Relaxed crystal structures

V2WSi (P42/mmc), relaxed in r2SCAN:
{"group": "P4_2/mmc", "cell": {"a": 4.695, "c": 4.908}, "sites": [["V", "4k", 0.2505, 0.5, 0.5], ["W", "2e", 0, 0, 0.25], ["Si", "2c", 0, 0.5, 0]]}

TaV2Si (P42/mmc), relaxed in r2SCAN:
{"group": "P4_2/mmc", "cell": {"a": 4.755, "c": 5.043}, "sites": [["V", "4k", 0.2418, 0.5, 0.5], ["Ta", "2e", 0, 0, 0.25], ["Si", "2c", 0, 0.5, 0]]}

V5ReSi2 (P42/nnm), relaxed in r2SCAN:
{"group": "P4_2/nnm", "origin": 1, "cell": {"a": 6.578, "c": 4.757}, "sites": [["Re", "2a", 0, 0, 0], ["V", "2b", 0, 0, 0.5], ["V", "8k", 0.3755, 0.8755, 0.25], ["Si", "4e", 0.25, 0.25, 0.25]]}

V5ReSi2 (P-4b2), relaxed in r2SCAN:
{"group": "P-4b2", "cell": {"a": 9.437, "c": 4.792}, "sites": [["V", "4g", 0.0825, 0.5825, 0], ["V", "4g", 0.2844, 0.7844, 0], ["V", "4h", 0.2061, 0.7061, 0.5], ["V", "8i", 0.003, 0.152, 0.2576], ["Re", "4h", 0.409, 0.909, 0.5], ["Si", "8i", 0.0005, 0.2053, 0.759]]}
